Relaxed structures: Fm-3m Al(100) on F-43m NiMnSb(110)

6 cells of Al(100) on 2 of NiMnSb(110), with [011] along [001]; the film is strained by +4.3% and −1.7% in the plane and −1.2% along its normal. The learned potential PET-MAD placed the film on the substrate, for up to three pairs of terminations. DFT then relaxed up to 6 Å on each side of the interface, with the rest of the substrate held and the rest of the film rigid, and the same atoms of each slab alone.

The interface (Al36Mn12Ni12Sb12), relaxed in r2SCAN+rVV10:
72
Lattice="0 5.8666 0 -8.2965 0 0 0 0 35.84" pbc="T T F"
Sb -6.222 0 6.656
Sb -2.074 0 6.656
Ni -4.148 1.467 6.656
Ni 0 1.467 6.656
Mn -6.222 2.933 6.656
Mn -2.074 2.933 6.656
Mn -4.148 0 8.73
Mn 0 0 8.73
Sb -4.148 2.933 8.73
Sb 0 2.933 8.73
Ni -6.222 4.4 8.73
Ni -2.074 4.4 8.73
Sb -6.222 0 10.805
Sb -2.074 0 10.805
Ni -4.148 1.467 10.805
Ni 0 1.467 10.805
Mn -6.222 2.933 10.805
Mn -2.074 2.933 10.805
Sb -4.136 2.927 12.877
Sb -0.008 2.928 12.877
Ni -6.22 4.39 12.875
Ni -2.072 4.405 12.904
Mn -4.138 5.858 12.886
Mn -0.007 5.858 12.886
Ni -4.14 1.438 14.946
Ni -0.001 1.439 14.947
Mn -6.219 2.907 14.922
Sb -6.219 5.854 14.946
Mn -2.071 2.941 14.972
Sb -2.071 5.848 15.036
Sb -4.133 2.922 16.965
Sb -0.008 2.922 16.965
Ni -6.219 4.37 17.012
Mn -8.186 0.043 17.117
Mn -4.252 0.043 17.117
Ni -2.071 4.462 17.214
Al -6.22 1.232 19.058
Al -3.442 1.427 19.306
Al -0.702 1.427 19.305
Al -6.22 4.347 19.326
Al -3.398 4.505 19.292
Al -0.745 4.505 19.292
Al -7.612 2.896 21.179
Al -4.829 2.897 21.18
Al -2.072 2.936 21.244
Al -7.59 5.863 21.245
Al -4.851 5.863 21.245
Al -2.072 5.849 21.327
Al -6.221 1.456 23.178
Al -3.458 1.457 23.197
Al -0.687 1.457 23.197
Al -6.221 4.388 23.183
Al -3.461 4.374 23.199
Al -0.684 4.374 23.199
Al -7.604 2.917 25.147
Al -4.838 2.917 25.147
Al -2.072 2.917 25.147
Al -7.604 5.85 25.147
Al -4.838 5.85 25.147
Al -2.072 5.85 25.147
Al -6.225 1.45 27.137
Al -3.459 1.45 27.137
Al -0.694 1.45 27.137
Al -6.225 4.383 27.137
Al -3.459 4.383 27.137
Al -0.694 4.383 27.137
Al -7.608 2.913 29.147
Al -4.843 2.913 29.147
Al -2.077 2.913 29.147
Al -7.608 5.846 29.147
Al -4.843 5.846 29.147
Al -2.077 5.846 29.147

The strained slab of Fm-3m Al(100) alone (Al36), relaxed in r2SCAN+rVV10:
36
Lattice="0 5.8666 0 -8.2965 0 0 0 0 23.04" pbc="T T F"
Al -6.219 1.443 6.534
Al -3.454 1.443 6.534
Al -0.688 1.443 6.534
Al -6.219 4.376 6.534
Al -3.454 4.376 6.534
Al -0.688 4.376 6.534
Al -7.601 2.91 8.552
Al -4.836 2.91 8.552
Al -2.07 2.91 8.552
Al -7.601 5.843 8.553
Al -4.836 5.843 8.553
Al -2.07 5.843 8.553
Al -6.218 1.444 10.552
Al -3.453 1.444 10.552
Al -0.687 1.444 10.552
Al -6.218 4.377 10.552
Al -3.453 4.377 10.552
Al -0.687 4.377 10.552
Al -7.599 2.911 12.519
Al -4.834 2.911 12.519
Al -2.068 2.911 12.519
Al -7.599 5.844 12.519
Al -4.834 5.844 12.519
Al -2.068 5.844 12.519
Al -6.221 1.444 14.509
Al -3.455 1.444 14.509
Al -0.69 1.444 14.509
Al -6.221 4.377 14.509
Al -3.455 4.377 14.509
Al -0.69 4.377 14.509
Al -7.604 2.906 16.52
Al -4.839 2.906 16.52
Al -2.073 2.906 16.52
Al -7.604 5.84 16.52
Al -4.839 5.84 16.52
Al -2.073 5.84 16.52
